Relaxed surfaces of Ce2Ni4AlSi3 (P-4m2)

Miller indices refer to the conventional cell with roughly a = 4.0 Å, c = 9.7 Å. A slab's termination, or an adsorbate's site, needn't be the most stable one. Unless it was free, the lattice is the bulk crystal's, which may come from another functional.

A (112) slab (4 Al, 8 Ce, 16 Ni and 12 Si atoms, net moment 0.3 μB), relaxed in r2SCAN:
40
Lattice="5.6679 0 0 0 11.1745 0 0 0 24.1313" pbc="T T F"
Si 4.25 0.329 8.014
Ni 4.313 5.866 8.237
Ce 1.414 1.262 8.29
Al 2.688 4.155 8.301
Si 0.122 4.137 8.45
Ce 1.394 7.213 8.351
Ni 2.97 9.792 8.689
Ni 5.52 9.783 8.688
Ni 4.229 2.419 8.788
Si 4.227 7.97 9.083
Ni 1.46 4.541 10.337
Si 1.412 10.088 10.312
Si 2.876 2.714 10.737
Al 5.641 2.708 10.701
Ce 4.237 5.54 10.786
Ni 0.006 8.3 10.893
Ni 2.81 8.307 10.912
Ce 4.251 11.097 10.986
Si 1.415 6.555 11.418
Ni 1.447 0.97 11.458
Ni 4.279 3.016 12.675
Si 4.249 8.605 12.706
Ce 1.417 4.066 13.156
Ni 2.841 6.862 13.231
Ni 5.643 6.853 13.21
Ce 1.401 9.622 13.339
Si 0.041 1.275 13.402
Al 2.808 1.275 13.435
Si 4.247 5.073 13.813
Ni 4.296 10.614 13.802
Si 1.392 7.186 15.034
Ni 1.398 1.587 15.342
Ni 0.132 5.368 15.438
Ni 2.688 5.376 15.437
Si 2.95 11.022 15.688
Ce 4.244 2.705 15.847
Ce 4.227 7.965 15.777
Al 5.534 11.017 15.832
Ni 1.472 9.286 15.887
Si 1.413 3.665 16.148

A (112) slab with H added as an adsorbate (8 Al, 16 Ce, 1 H, 32 Ni and 24 Si atoms, net moment 0.6 μB), relaxed in r2SCAN with the first 40 atoms held:
81
Lattice="-11.3359 0 0 -5.6679 -11.1745 0 0 0 24.1313" pbc="T T F"
Si -12.753 -10.846 6.764
Si -7.085 -10.846 6.764
Ce -15.59 -9.912 7.04
Ce -9.922 -9.912 7.04
Ni -12.69 -5.309 6.987
Ni -7.022 -5.309 6.987
Al -14.315 -7.019 7.051
Al -8.647 -7.019 7.051
Ce -9.942 -3.962 7.101
Ce -4.274 -3.962 7.101
Si -11.214 -7.037 7.2
Si -5.546 -7.037 7.2
Ni -11.484 -1.392 7.438
Ni -8.366 -1.382 7.439
Ni -5.816 -1.392 7.438
Ni -2.698 -1.382 7.439
Ni -12.775 -8.756 7.538
Ni -7.107 -8.756 7.538
Si -12.777 -3.205 7.833
Si -7.109 -3.205 7.833
Ni -9.876 -6.634 9.087
Ni -4.208 -6.634 9.087
Si -9.923 -1.086 9.062
Si -4.255 -1.086 9.062
Si -14.128 -8.46 9.487
Al -11.362 -8.466 9.451
Si -8.46 -8.46 9.487
Al -5.694 -8.466 9.451
Ce -12.766 -5.635 9.536
Ce -7.098 -5.635 9.536
Ni -11.33 -2.875 9.643
Ni -5.662 -2.875 9.643
Ni -8.526 -2.867 9.662
Ni -2.858 -2.867 9.662
Ce -7.085 -0.078 9.736
Ce -1.417 -0.078 9.736
Ni -15.557 -10.205 10.208
Ni -9.889 -10.205 10.208
Si -9.921 -4.619 10.168
Si -4.253 -4.619 10.168
Ni -7.055 -8.188 11.408
Ni -12.726 -8.143 11.429
Si -7.089 -2.564 11.46
Si -1.418 -2.585 11.459
Ce -9.932 -7.102 11.905
Ce -4.242 -7.111 11.899
Ni -11.327 -4.308 11.977
Ni -8.467 -4.331 11.988
Ni -5.729 -4.345 11.955
Ni -2.855 -4.309 11.995
Si -11.289 -9.891 12.143
Ce -4.272 -1.572 12.085
Ce -9.934 -1.55 12.097
Al -14.197 -9.892 12.185
Al -8.531 -9.898 12.184
Si -5.634 -9.911 12.154
Si -7.09 -6.154 12.495
Ni -7.023 -0.547 12.55
Si -12.756 -6.08 12.612
Ni -1.391 -0.567 12.556
Si -9.865 -3.974 13.804
Si -4.359 -4.02 13.792
Ni -15.629 -9.638 14.097
Ni -9.929 -9.56 14.077
Ni -11.086 -5.789 14.129
Ni -3.106 -5.826 14.123
Ni -8.483 -5.774 14.294
Ni -5.704 -5.815 14.297
Si -2.754 -0.153 14.434
Si -8.359 -0.135 14.426
Ce -12.789 -3.295 14.509
Ce -12.752 -8.454 14.58
Ce -7.105 -8.455 14.627
Ce -7.104 -3.088 14.579
Ni -4.181 -1.923 14.63
Ni -9.868 -1.848 14.634
Al -0.192 -0.179 14.598
Al -5.752 -0.14 14.569
Si -4.308 -7.54 14.838
Si -9.876 -7.485 14.855
H -7.089 -5.592 15.222

A (112) slab with H added as an adsorbate (8 Al, 16 Ce, 1 H, 32 Ni and 24 Si atoms, net moment 0.9 μB), relaxed in r2SCAN with the first 40 atoms held:
81
Lattice="-11.3359 0 0 -5.6679 -11.1745 0 0 0 24.1313" pbc="T T F"
Si -12.753 -10.846 6.764
Si -7.085 -10.846 6.764
Ce -15.59 -9.912 7.04
Ce -9.922 -9.912 7.04
Ni -12.69 -5.309 6.987
Ni -7.022 -5.309 6.987
Al -14.315 -7.019 7.051
Al -8.647 -7.019 7.051
Ce -9.942 -3.962 7.101
Ce -4.274 -3.962 7.101
Si -11.214 -7.037 7.2
Si -5.546 -7.037 7.2
Ni -11.484 -1.392 7.438
Ni -8.366 -1.382 7.439
Ni -5.816 -1.392 7.438
Ni -2.698 -1.382 7.439
Ni -12.775 -8.756 7.538
Ni -7.107 -8.756 7.538
Si -12.777 -3.205 7.833
Si -7.109 -3.205 7.833
Ni -9.876 -6.634 9.087
Ni -4.208 -6.634 9.087
Si -9.923 -1.086 9.062
Si -4.255 -1.086 9.062
Si -14.128 -8.46 9.487
Al -11.362 -8.466 9.451
Si -8.46 -8.46 9.487
Al -5.694 -8.466 9.451
Ce -12.766 -5.635 9.536
Ce -7.098 -5.635 9.536
Ni -11.33 -2.875 9.643
Ni -5.662 -2.875 9.643
Ni -8.526 -2.867 9.662
Ni -2.858 -2.867 9.662
Ce -7.085 -0.078 9.736
Ce -1.417 -0.078 9.736
Ni -15.557 -10.205 10.208
Ni -9.889 -10.205 10.208
Si -9.921 -4.619 10.168
Si -4.253 -4.619 10.168
Ni -12.732 -8.151 11.421
Ni -7.053 -8.16 11.43
Si -7.082 -2.562 11.464
Si -1.421 -2.573 11.455
Ce -9.92 -7.108 11.904
Ce -4.247 -7.114 11.909
Ni -11.349 -4.314 11.969
Ni -8.502 -4.302 11.989
Ni -5.695 -4.323 11.964
Ni -2.825 -4.318 11.97
Si -11.294 -9.892 12.128
Ce -4.263 -1.568 12.057
Ce -9.93 -1.538 12.09
Al -14.179 -9.917 12.188
Al -8.537 -9.899 12.182
Si -5.638 -9.913 12.158
Si -12.755 -6.096 12.562
Si -7.096 -6.1 12.565
Ni -6.971 -0.573 12.608
Ni -1.405 -0.569 12.559
Si -9.95 -3.959 13.799
Si -4.268 -3.995 13.772
Ni -15.615 -9.653 14.106
Ni -9.957 -9.57 14.076
Ni -11.21 -5.784 14.19
Ni -8.656 -5.781 14.185
Ni -5.533 -5.824 14.183
Ni -2.989 -5.821 14.182
Si -8.333 -0.158 14.444
Si -2.814 -0.2 14.428
Ce -12.84 -3.177 14.502
Ce -7.099 -3.193 14.539
Ce -12.749 -8.476 14.583
Ce -7.115 -8.473 14.592
Ni -9.87 -1.839 14.631
Al -0.21 -0.176 14.586
Al -5.74 -0.158 14.66
Ni -4.266 -1.986 14.841
Si -4.256 -7.551 14.877
Si -9.931 -7.492 14.881
H -5.533 -1.622 15.764

A (112) slab with S added as an adsorbate (8 Al, 16 Ce, 32 Ni, 1 S and 24 Si atoms, net moment 3 μB), relaxed in r2SCAN with the first 40 atoms held:
81
Lattice="-11.3359 0 0 -5.6679 -11.1745 0 0 0 24.1313" pbc="T T F"
Si -12.753 -10.846 6.764
Si -7.085 -10.846 6.764
Ce -15.59 -9.912 7.04
Ce -9.922 -9.912 7.04
Ni -12.69 -5.309 6.987
Ni -7.022 -5.309 6.987
Al -14.315 -7.019 7.051
Al -8.647 -7.019 7.051
Ce -9.942 -3.962 7.101
Ce -4.274 -3.962 7.101
Si -11.214 -7.037 7.2
Si -5.546 -7.037 7.2
Ni -11.484 -1.392 7.438
Ni -8.366 -1.382 7.439
Ni -5.816 -1.392 7.438
Ni -2.698 -1.382 7.439
Ni -12.775 -8.756 7.538
Ni -7.107 -8.756 7.538
Si -12.777 -3.205 7.833
Si -7.109 -3.205 7.833
Ni -9.876 -6.634 9.087
Ni -4.208 -6.634 9.087
Si -9.923 -1.086 9.062
Si -4.255 -1.086 9.062
Si -14.128 -8.46 9.487
Al -11.362 -8.466 9.451
Si -8.46 -8.46 9.487
Al -5.694 -8.466 9.451
Ce -12.766 -5.635 9.536
Ce -7.098 -5.635 9.536
Ni -11.33 -2.875 9.643
Ni -5.662 -2.875 9.643
Ni -8.526 -2.867 9.662
Ni -2.858 -2.867 9.662
Ce -7.085 -0.078 9.736
Ce -1.417 -0.078 9.736
Ni -15.557 -10.205 10.208
Ni -9.889 -10.205 10.208
Si -9.921 -4.619 10.168
Si -4.253 -4.619 10.168
Ni -12.721 -8.155 11.435
Ni -7.061 -8.19 11.406
Si -7.086 -2.587 11.452
Si -1.425 -2.575 11.47
Ce -9.937 -7.118 11.891
Ce -4.236 -7.113 11.894
Ni -11.387 -4.338 11.973
Ni -8.486 -4.329 11.966
Ni -5.684 -4.325 11.953
Ni -2.825 -4.324 12.009
Si -5.614 -9.902 12.142
Ce -9.933 -1.571 12.086
Ce -4.275 -1.557 12.097
Al -14.181 -9.892 12.202
Si -11.316 -9.909 12.173
Al -8.541 -9.906 12.187
Si -7.086 -6.14 12.493
Ni -7.063 -0.582 12.537
Si -12.761 -6.11 12.579
Ni -1.357 -0.55 12.559
Si -9.945 -4.036 13.763
Si -4.281 -3.987 13.802
Ni -15.609 -9.577 14.083
Ni -9.954 -9.645 14.102
Ni -8.586 -5.821 14.141
Ni -5.609 -5.786 14.15
Ni -11.165 -5.825 14.335
Ni -3.028 -5.786 14.319
Si -2.698 -0.162 14.433
Si -8.415 -0.147 14.428
Ce -7.13 -3.232 14.546
Ce -7.086 -8.502 14.58
Ce -12.77 -3.185 14.608
Ni -9.848 -1.928 14.623
Ni -4.219 -1.856 14.623
Al -5.865 -0.162 14.579
Al -0.095 -0.169 14.584
Ce -12.781 -8.378 14.71
Si -9.86 -7.555 14.81
Si -4.332 -7.503 14.832
S -12.767 -5.694 15.844
